Relaxed structures from a DFT study of these cases:
- MoF6 adsorbed on amorphous Si3N4 with 4.3 F and 4.3 NH per nm²
- the reaction MoF6 → MoF5* + F* (opening one of the surface's Si-N bonds) on amorphous Si3N4 with 4.3 F and 4.3 NH per nm²
- the reaction N-H* + MoF6 → N-MoF5* + HF on amorphous Si3N4 with 4.3 F and 4.3 NH per nm²

They can include metastable forms and reference structures, such as a clean host or a free molecule. Learned potentials proposed many of the starting structures, and made any amorphous part.

A slab (F11H18MoN41Si31), relaxed in r2SCAN+rVV10 with the first 39 atoms held:
102
Lattice="10.7284 0 0 0.5929 10.8538 0 0 0 27.5" pbc="T T F"
H 2.188 4.547 6
H 5.754 2.33 6.18
H 10.494 4.26 6.169
H 3.997 7.335 6.398
H 6.981 8.052 6.418
H 3.483 2.948 6.589
H 6.258 10.457 6.727
H 5.228 4.858 6.786
Si 1.007 4.578 6.898
H 1.956 8.568 7.009
H 10.335 1.802 7.178
N 3.734 6.919 7.282
Si 5.192 1.868 7.478
N 3.711 2.662 7.536
N 8.811 6.255 7.483
H 2.967 10.382 7.474
N 5.474 0.144 7.553
H 8.732 0.884 7.606
H 11.187 8.916 7.608
N 0.959 6.191 7.706
Si 7.428 7.49 7.714
N 8.138 0.096 7.828
Si 4.791 5.75 7.882
Si 2.231 7.385 7.867
N 10.335 8.554 8.019
N 1.193 3.546 8.276
Si 10.277 6.88 8.401
N 3.258 10.443 8.433
Si 10.619 2.415 8.501
N 6.178 6.616 8.522
Si 6.696 0.455 8.708
N 6.376 2.136 8.84
Si 2.89 3.427 8.774
Si 9.291 9.658 8.783
Si 8.696 4.95 8.914
N 7.897 8.588 8.904
N 9.094 3.269 8.985
N 3.942 4.813 9.137
N 2.371 7.853 9.543
Si 2.267 0.8 9.616
N 0.543 1.137 9.56
Si 3.48 9.262 9.637
Si 7.495 3.032 9.817
N 9.793 5.96 9.792
N 7.268 4.739 9.88
N 3.086 2.269 10.002
N 4.981 8.646 10.032
Si 6.643 8.916 10.039
Si 6.42 6.198 10.211
N 7.105 10.531 10.348
N 9.645 10.511 10.315
Si 3.923 5.096 10.828
N 3.427 10.565 10.808
Si 10.526 0.255 10.894
Si 1.954 7.072 11.113
N 7.06 7.576 11.068
N 5.005 6.298 11.226
N 2.296 5.341 11.285
N 7.786 2.449 11.419
Si 10.016 5.752 11.461
Si 8.427 10.328 11.52
Si 3.66 2.458 11.631
N 4.652 3.803 11.636
Si 4.686 7.945 11.64
N 0.96 9.678 11.622
N 11.094 7.057 11.745
N 10.495 4.108 11.823
N 3.024 8 12.149
N 4.749 1.268 12.217
Si 9.424 2.744 12.233
N 10.483 1.36 12.255
Si 1.427 4.242 12.344
Si 4.376 10.707 12.267
Si 10.633 8.569 12.445
N 8.95 8.859 12.379
Si 6.465 1.752 12.488
N 8.705 6.02 12.535
Si 7.917 7.508 12.509
N 2.211 2.711 12.568
H 4.972 4.1 12.552
N 5.274 9.272 12.62
N 7.379 0.388 12.891
Si 2.126 9.364 12.867
Si 1.273 1.401 13.213
H 8.637 5.408 13.338
N 2.929 10.844 13.311
H 5.453 9.107 13.605
F 6.305 2.782 13.692
F 8.977 3.046 13.73
F 1.378 4.923 13.787
F 7.028 7.551 13.835
H 7.975 10.76 13.777
N 0.854 8.793 13.882
F 4.134 5.686 14.035
H 0.951 8.129 14.636
F 0.801 1.783 14.67
F 4.577 7.879 15.319
F 2.363 6.687 15.72
Mo 4.119 6.16 15.817
F 5.888 5.712 15.928
F 3.6 4.462 16.231
F 4.157 6.631 17.582

A slab (F11H18MoN41Si31), relaxed in r2SCAN+rVV10 with the first 39 atoms held:
102
Lattice="10.7284 0 0 0.5929 10.8538 0 0 0 27.5" pbc="T T F"
H 2.188 4.547 6
H 5.754 2.33 6.18
H 10.494 4.26 6.169
H 3.997 7.335 6.398
H 6.981 8.052 6.418
H 3.483 2.948 6.589
H 6.258 10.457 6.727
H 5.228 4.858 6.786
Si 1.007 4.578 6.898
H 1.956 8.568 7.009
H 10.335 1.802 7.178
N 3.734 6.919 7.282
Si 5.192 1.868 7.478
N 3.711 2.662 7.536
N 8.811 6.255 7.483
H 2.967 10.382 7.474
N 5.474 0.144 7.553
H 8.732 0.884 7.606
H 11.187 8.916 7.608
N 0.959 6.191 7.706
Si 7.428 7.49 7.714
N 8.138 0.096 7.828
Si 4.791 5.75 7.882
Si 2.231 7.385 7.867
N 10.335 8.554 8.019
N 1.193 3.546 8.276
Si 10.277 6.88 8.401
N 3.258 10.443 8.433
Si 10.619 2.415 8.501
N 6.178 6.616 8.522
Si 6.696 0.455 8.708
N 6.376 2.136 8.84
Si 2.89 3.427 8.774
Si 9.291 9.658 8.783
Si 8.696 4.95 8.914
N 7.897 8.588 8.904
N 9.094 3.269 8.985
N 3.942 4.813 9.137
N 2.371 7.853 9.543
Si 2.232 0.8 9.617
N 0.519 1.118 9.608
Si 3.466 9.27 9.637
Si 7.499 3.033 9.812
N 9.792 5.967 9.794
N 7.264 4.737 9.874
N 3.082 2.26 9.991
N 4.977 8.689 10.024
Si 6.641 8.921 10.025
Si 6.398 6.186 10.201
N 7.141 10.534 10.329
N 9.732 10.409 10.367
Si 3.902 5.116 10.82
N 3.33 10.551 10.826
Si 10.559 0.205 11.046
Si 1.943 7.104 11.115
N 7.005 7.571 11.052
N 4.981 6.312 11.215
N 2.281 5.378 11.271
N 7.809 2.447 11.405
Si 10.005 5.764 11.463
Si 8.428 10.318 11.513
Si 3.67 2.484 11.608
N 4.653 3.832 11.616
Si 4.699 7.964 11.62
N 11.083 7.087 11.745
N 10.502 4.138 11.844
N 3.026 8.031 12.11
N 4.772 1.284 12.15
Si 9.437 2.77 12.241
N 0.843 9.684 12.169
Si 4.371 10.751 12.245
N 10.518 1.41 12.293
N 8.825 8.844 12.337
Si 1.437 4.285 12.35
Si 6.484 1.759 12.468
N 2.239 2.77 12.548
H 4.987 4.11 12.533
N 8.67 6.02 12.514
Si 7.834 7.483 12.502
Si 10.46 8.456 12.567
N 5.244 9.302 12.615
N 7.397 0.399 12.879
Si 2.289 9.357 13.051
Si 1.316 1.481 13.239
N 2.386 0.096 13.309
H 8.692 5.473 13.367
H 5.513 9.172 13.583
F 6.299 2.791 13.66
F 8.959 3.07 13.725
F 1.423 4.998 13.775
F 6.916 7.485 13.805
H 7.988 10.774 13.767
F 10.453 8.045 14.107
N 2.24 8.639 14.639
F 0.882 1.973 14.671
H 2.648 7.706 14.684
F 0.714 10.409 15.262
Mo 1.723 9.314 16.383
F 3.161 10.465 16.523
F 11.091 8.135 16.746
F 2.81 8.028 17.116
F 1.006 10.354 17.74

A slab (F11H18MoN41Si31), relaxed in r2SCAN+rVV10 with the first 39 atoms held:
102
Lattice="10.7284 0 0 0.5929 10.8538 0 0 0 27.5" pbc="T T F"
H 2.188 4.547 6
H 5.754 2.33 6.18
H 10.494 4.26 6.169
H 3.997 7.335 6.398
H 6.981 8.052 6.418
H 3.483 2.948 6.589
H 6.258 10.457 6.727
H 5.228 4.858 6.786
Si 1.007 4.578 6.898
H 1.956 8.568 7.009
H 10.335 1.802 7.178
N 3.734 6.919 7.282
Si 5.192 1.868 7.478
N 3.711 2.662 7.536
N 8.811 6.255 7.483
H 2.967 10.382 7.474
N 5.474 0.144 7.553
H 8.732 0.884 7.606
H 11.187 8.916 7.608
N 0.959 6.191 7.706
Si 7.428 7.49 7.714
N 8.138 0.096 7.828
Si 4.791 5.75 7.882
Si 2.231 7.385 7.867
N 10.335 8.554 8.019
N 1.193 3.546 8.276
Si 10.277 6.88 8.401
N 3.258 10.443 8.433
Si 10.619 2.415 8.501
N 6.178 6.616 8.522
Si 6.696 0.455 8.708
N 6.376 2.136 8.84
Si 2.89 3.427 8.774
Si 9.291 9.658 8.783
Si 8.696 4.95 8.914
N 7.897 8.588 8.904
N 9.094 3.269 8.985
N 3.942 4.813 9.137
N 2.371 7.853 9.543
Si 2.259 0.808 9.61
N 0.542 1.131 9.573
Si 3.463 9.266 9.649
Si 7.492 3.035 9.809
N 9.788 5.961 9.787
N 7.269 4.738 9.88
N 3.096 2.265 9.99
N 4.97 8.66 10.021
Si 6.638 8.919 10.037
Si 6.424 6.198 10.208
N 7.125 10.532 10.344
N 9.686 10.456 10.331
Si 3.915 5.105 10.823
N 3.386 10.586 10.841
Si 10.558 0.212 10.929
Si 1.941 7.087 11.103
N 7.058 7.579 11.063
N 5.009 6.293 11.221
N 2.282 5.353 11.255
N 7.776 2.45 11.409
Si 10.005 5.774 11.456
Si 8.441 10.318 11.523
Si 3.656 2.464 11.618
N 4.63 3.816 11.648
Si 4.672 7.933 11.623
N 11.079 7.084 11.713
N 10.481 4.128 11.816
N 1.019 9.71 11.784
N 3.023 7.969 12.14
N 4.748 1.274 12.195
N 10.45 1.382 12.233
Si 9.398 2.77 12.212
Si 4.407 10.704 12.231
Si 1.415 4.269 12.315
N 8.946 8.86 12.391
Si 6.467 1.749 12.485
N 2.185 2.727 12.515
N 8.698 6.03 12.537
Si 7.909 7.517 12.511
Si 10.636 8.576 12.473
H 4.968 4.099 12.561
N 5.278 9.267 12.565
N 7.38 0.387 12.886
Si 2.19 9.218 13.117
Si 1.209 1.474 13.158
H 8.637 5.416 13.338
N 2.331 0.041 13.407
H 5.573 9.137 13.523
F 6.3 2.782 13.68
F 8.958 3.068 13.711
F 1.4 4.944 13.759
F 7.004 7.564 13.826
H 7.963 10.762 13.774
N 0.781 8.676 13.946
F 0.745 1.88 14.614
F 3.271 8.916 14.582
H 0.808 8.023 14.714
F 5.304 10.526 14.911
F 3.395 1.658 15.032
Mo 3.568 10.789 15.571
F 1.792 10.476 15.823
F 4.126 9.493 16.741
F 2.829 0.882 17.134

A slab (F11H18MoN41Si31), relaxed in r2SCAN+rVV10 with the first 39 atoms held:
102
Lattice="10.7284 0 0 0.5929 10.8538 0 0 0 27.5" pbc="T T F"
H 2.188 4.547 6
H 5.754 2.33 6.18
H 10.494 4.26 6.169
H 3.997 7.335 6.398
H 6.981 8.052 6.418
H 3.483 2.948 6.589
H 6.258 10.457 6.727
H 5.228 4.858 6.786
Si 1.007 4.578 6.898
H 1.956 8.568 7.009
H 10.335 1.802 7.178
N 3.734 6.919 7.282
Si 5.192 1.868 7.478
N 3.711 2.662 7.536
N 8.811 6.255 7.483
H 2.967 10.382 7.474
N 5.474 0.144 7.553
H 8.732 0.884 7.606
H 11.187 8.916 7.608
N 0.959 6.191 7.706
Si 7.428 7.49 7.714
N 8.138 0.096 7.828
Si 4.791 5.75 7.882
Si 2.231 7.385 7.867
N 10.335 8.554 8.019
N 1.193 3.546 8.276
Si 10.277 6.88 8.401
N 3.258 10.443 8.433
Si 10.619 2.415 8.501
N 6.178 6.616 8.522
Si 6.696 0.455 8.708
N 6.376 2.136 8.84
Si 2.89 3.427 8.774
Si 9.291 9.658 8.783
Si 8.696 4.95 8.914
N 7.897 8.588 8.904
N 9.094 3.269 8.985
N 3.942 4.813 9.137
N 2.371 7.853 9.543
Si 2.267 0.801 9.616
N 0.543 1.138 9.56
Si 3.481 9.262 9.636
Si 7.495 3.032 9.817
N 9.793 5.96 9.792
N 7.268 4.739 9.88
N 3.086 2.27 10.002
N 4.981 8.646 10.031
Si 6.643 8.916 10.039
Si 6.42 6.198 10.211
N 7.106 10.531 10.348
N 9.645 10.511 10.315
Si 3.923 5.097 10.828
N 3.426 10.565 10.808
Si 10.526 0.256 10.895
Si 1.954 7.072 11.113
N 7.06 7.576 11.068
N 5.005 6.298 11.226
N 2.296 5.342 11.285
N 7.786 2.45 11.42
Si 10.016 5.753 11.461
Si 8.427 10.33 11.521
Si 3.659 2.459 11.632
N 4.65 3.804 11.637
Si 4.686 7.945 11.639
N 0.96 9.68 11.624
N 11.094 7.058 11.745
N 10.495 4.109 11.825
N 3.024 8 12.148
N 4.748 1.269 12.219
Si 9.423 2.745 12.234
N 10.482 1.361 12.254
Si 1.427 4.243 12.345
Si 4.376 10.708 12.267
Si 10.633 8.569 12.446
N 8.95 8.86 12.379
Si 6.464 1.753 12.489
N 8.705 6.021 12.536
Si 7.917 7.509 12.509
N 2.21 2.711 12.569
H 4.97 4.102 12.553
N 5.275 9.273 12.618
N 7.379 0.389 12.892
Si 2.126 9.364 12.869
Si 1.272 1.401 13.212
H 8.638 5.41 13.339
N 2.929 10.844 13.311
H 5.459 9.109 13.602
F 6.305 2.783 13.691
F 8.976 3.047 13.73
F 1.382 4.925 13.787
F 7.026 7.552 13.834
H 7.968 10.757 13.776
N 0.855 8.791 13.882
F 4.152 5.693 14.067
H 0.953 8.124 14.634
F 0.799 1.781 14.669
F 4.559 7.918 15.312
F 2.355 6.701 15.722
Mo 4.119 6.202 15.839
F 5.893 5.781 15.973
F 3.621 4.507 16.287
F 4.138 6.712 17.594

A slab (F11H18MoN41Si31), relaxed in r2SCAN+rVV10 with the first 39 atoms held:
102
Lattice="10.7284 0 0 0.5929 10.8538 0 0 0 27.5" pbc="T T F"
H 2.188 4.547 6
H 5.754 2.33 6.18
H 10.494 4.26 6.169
H 3.997 7.335 6.398
H 6.981 8.052 6.418
H 3.483 2.948 6.589
H 6.258 10.457 6.727
H 5.228 4.858 6.786
Si 1.007 4.578 6.898
H 1.956 8.568 7.009
H 10.335 1.802 7.178
N 3.734 6.919 7.282
Si 5.192 1.868 7.478
N 3.711 2.662 7.536
N 8.811 6.255 7.483
H 2.967 10.382 7.474
N 5.474 0.144 7.553
H 8.732 0.884 7.606
H 11.187 8.916 7.608
N 0.959 6.191 7.706
Si 7.428 7.49 7.714
N 8.138 0.096 7.828
Si 4.791 5.75 7.882
Si 2.231 7.385 7.867
N 10.335 8.554 8.019
N 1.193 3.546 8.276
Si 10.277 6.88 8.401
N 3.258 10.443 8.433
Si 10.619 2.415 8.501
N 6.178 6.616 8.522
Si 6.696 0.455 8.708
N 6.376 2.136 8.84
Si 2.89 3.427 8.774
Si 9.291 9.658 8.783
Si 8.696 4.95 8.914
N 7.897 8.588 8.904
N 9.094 3.269 8.985
N 3.942 4.813 9.137
N 2.371 7.853 9.543
Si 2.262 0.797 9.62
N 0.539 1.132 9.56
Si 3.486 9.263 9.636
Si 7.493 3.034 9.819
N 9.789 5.962 9.792
N 7.268 4.742 9.879
N 3.085 2.265 9.999
N 4.981 8.643 10.03
Si 6.642 8.919 10.041
Si 6.422 6.201 10.213
N 9.653 10.493 10.318
N 7.111 10.533 10.351
Si 3.931 5.09 10.827
N 3.405 10.556 10.818
Si 10.517 0.267 10.905
Si 1.968 7.055 11.093
N 7.049 7.584 11.081
N 5.007 6.292 11.236
N 2.301 5.333 11.27
N 7.782 2.459 11.421
Si 10.009 5.747 11.458
Si 8.428 10.312 11.526
Si 3.656 2.457 11.63
N 4.651 3.799 11.64
Si 4.702 7.943 11.641
N 11.107 7.047 11.722
N 0.93 9.703 11.705
N 10.497 4.116 11.83
N 3.024 7.991 12.136
N 4.74 1.265 12.212
N 10.477 1.382 12.244
Si 9.415 2.757 12.233
Si 1.43 4.245 12.342
Si 4.364 10.712 12.279
Si 10.624 8.534 12.418
N 8.961 8.84 12.366
Si 6.461 1.735 12.487
N 8.701 6.014 12.533
Si 7.913 7.503 12.527
N 2.207 2.713 12.56
H 4.997 4.083 12.551
N 5.245 9.276 12.626
N 7.325 0.338 12.884
Si 2.155 9.355 12.859
Si 1.257 1.417 13.22
N 2.905 10.848 13.323
H 8.7 5.451 13.375
H 5.606 9.159 13.564
F 6.314 2.757 13.693
F 8.968 3.042 13.73
H 7.668 0.088 13.802
F 1.409 4.969 13.764
F 6.99 7.552 13.821
N 0.936 8.548 13.911
H 1.207 7.607 14.192
F 10.276 10.528 14.528
F 0.795 1.863 14.656
F 9.524 7.961 15.089
Mo 10.674 9.238 15.861
F 1.528 10.188 15.867
F 0.857 7.67 16.278
F 9.015 9.88 16.386
F 10.886 9.442 17.676

A slab (F11H18MoN41Si31), relaxed in r2SCAN+rVV10 with the first 39 atoms held:
102
Lattice="10.7284 0 0 0.5929 10.8538 0 0 0 27.5" pbc="T T F"
H 2.188 4.547 6
H 5.754 2.33 6.18
H 10.494 4.26 6.169
H 3.997 7.335 6.398
H 6.981 8.052 6.418
H 3.483 2.948 6.589
H 6.258 10.457 6.727
H 5.228 4.858 6.786
Si 1.007 4.578 6.898
H 1.956 8.568 7.009
H 10.335 1.802 7.178
N 3.734 6.919 7.282
Si 5.192 1.868 7.478
N 3.711 2.662 7.536
N 8.811 6.255 7.483
H 2.967 10.382 7.474
N 5.474 0.144 7.553
H 8.732 0.884 7.606
H 11.187 8.916 7.608
N 0.959 6.191 7.706
Si 7.428 7.49 7.714
N 8.138 0.096 7.828
Si 4.791 5.75 7.882
Si 2.231 7.385 7.867
N 10.335 8.554 8.019
N 1.193 3.546 8.276
Si 10.277 6.88 8.401
N 3.258 10.443 8.433
Si 10.619 2.415 8.501
N 6.178 6.616 8.522
Si 6.696 0.455 8.708
N 6.376 2.136 8.84
Si 2.89 3.427 8.774
Si 9.291 9.658 8.783
Si 8.696 4.95 8.914
N 7.897 8.588 8.904
N 9.094 3.269 8.985
N 3.942 4.813 9.137
N 2.371 7.853 9.543
Si 2.284 0.769 9.612
N 0.558 1.146 9.569
Si 3.56 9.21 9.588
N 5.085 8.646 9.654
Si 7.482 3.045 9.816
N 9.793 5.959 9.791
N 7.248 4.761 9.87
N 3.091 2.256 10.001
Si 6.642 8.913 10.036
Si 6.399 6.241 10.237
N 9.642 10.543 10.298
N 7.101 10.533 10.366
Si 3.913 5.11 10.818
N 3.494 10.497 10.779
Si 10.521 0.276 10.882
Si 1.957 7.097 11.105
N 7.078 7.578 11.091
N 4.944 6.371 11.185
N 2.298 5.364 11.295
N 7.775 2.478 11.426
Si 10.021 5.764 11.458
Si 8.432 10.334 11.504
Si 3.658 2.465 11.627
N 4.647 3.822 11.641
N 0.97 9.699 11.597
N 11.097 7.072 11.734
N 10.497 4.122 11.826
N 4.743 1.262 12.207
Si 9.417 2.768 12.227
N 2.95 8.009 12.23
Si 4.377 10.686 12.241
N 10.463 1.374 12.253
Si 1.427 4.264 12.35
Si 4.602 7.684 12.267
N 8.986 8.879 12.321
Si 10.645 8.589 12.413
Si 6.452 1.747 12.479
N 8.718 6.026 12.546
Si 7.975 7.531 12.499
N 2.205 2.733 12.556
H 4.928 4.097 12.578
N 5.228 9.246 12.642
N 7.298 0.33 12.882
Si 2.088 9.413 12.881
Si 1.264 1.432 13.197
N 2.324 0.026 13.269
H 6.004 9.349 13.283
H 8.694 5.45 13.378
F 6.318 2.744 13.708
F 8.972 3.049 13.731
F 4.859 6.863 13.723
H 7.699 0.138 13.787
F 1.366 4.959 13.785
F 7.202 7.72 13.885
N 0.802 8.861 13.883
F 4.037 4.386 14.593
H 0.9 8.193 14.635
F 0.795 1.799 14.659
F 6.383 5.321 15.056
F 3.096 6.644 15.526
Mo 4.715 5.814 15.586
F 5.436 7.289 16.447
F 4.557 4.898 17.145

A slab (F10H17MoN41Si31), relaxed in r2SCAN+rVV10 with the first 39 atoms held:
100
Lattice="10.7284 0 0 0.5929 10.8538 0 0 0 27.5" pbc="T T F"
H 2.188 4.547 6
H 5.754 2.33 6.18
H 10.494 4.26 6.169
H 3.997 7.335 6.398
H 6.981 8.052 6.418
H 3.483 2.948 6.589
H 6.258 10.457 6.727
H 5.228 4.858 6.786
Si 1.007 4.578 6.898
H 1.956 8.568 7.009
H 10.335 1.802 7.178
N 3.734 6.919 7.282
Si 5.192 1.868 7.478
N 3.711 2.662 7.536
N 8.811 6.255 7.483
H 2.967 10.382 7.474
N 5.474 0.144 7.553
H 8.732 0.884 7.606
H 11.187 8.916 7.608
N 0.959 6.191 7.706
Si 7.428 7.49 7.714
N 8.138 0.096 7.828
Si 4.791 5.75 7.882
Si 2.231 7.385 7.867
N 10.335 8.554 8.019
N 1.193 3.546 8.276
Si 10.277 6.88 8.401
N 3.258 10.443 8.433
Si 10.619 2.415 8.501
N 6.178 6.616 8.522
Si 6.696 0.455 8.708
N 6.376 2.136 8.84
Si 2.89 3.427 8.774
Si 9.291 9.658 8.783
Si 8.696 4.95 8.914
N 7.897 8.588 8.904
N 9.094 3.269 8.985
N 3.942 4.813 9.137
N 2.371 7.853 9.543
Si 2.271 0.799 9.619
N 0.547 1.141 9.555
Si 3.488 9.261 9.634
Si 7.493 3.033 9.821
N 9.792 5.963 9.794
N 7.267 4.74 9.877
N 3.09 2.268 10.002
N 4.981 8.638 10.031
Si 6.642 8.916 10.041
Si 6.421 6.198 10.214
N 7.102 10.532 10.349
N 9.64 10.519 10.309
Si 3.928 5.088 10.828
N 3.425 10.559 10.813
Si 10.517 0.274 10.879
Si 1.967 7.05 11.099
N 7.051 7.58 11.079
N 5.005 6.29 11.236
N 2.297 5.328 11.274
N 7.782 2.453 11.423
Si 10.007 5.741 11.462
Si 8.421 10.33 11.519
Si 3.658 2.455 11.637
N 4.647 3.8 11.647
Si 4.699 7.94 11.641
N 0.961 9.68 11.584
N 11.107 7.045 11.741
N 10.496 4.105 11.831
N 3.021 7.99 12.138
N 4.748 1.267 12.222
Si 9.415 2.746 12.24
N 10.473 1.353 12.251
N 8.964 8.852 12.343
Si 4.379 10.71 12.274
Si 1.428 4.239 12.352
Si 10.627 8.56 12.359
Si 6.469 1.741 12.502
N 8.681 5.999 12.516
Si 7.923 7.504 12.519
N 2.204 2.703 12.564
H 4.995 4.088 12.556
N 5.255 9.271 12.625
Si 2.15 9.371 12.8
N 7.351 0.354 12.892
Si 1.261 1.403 13.215
N 2.909 10.839 13.307
H 8.758 5.51 13.402
H 5.573 9.139 13.577
F 6.315 2.767 13.701
F 8.977 3.022 13.739
H 7.593 0.009 13.812
F 1.404 4.94 13.777
F 7.028 7.584 13.829
N 0.866 8.758 13.852
F 0.779 1.782 14.664
F 9.729 7.372 14.977
F 9.593 9.951 15.266
Mo 10.923 8.672 15.62
F 1.413 7.405 16.166
F 1.326 9.99 16.2
F 10.105 8.475 17.282
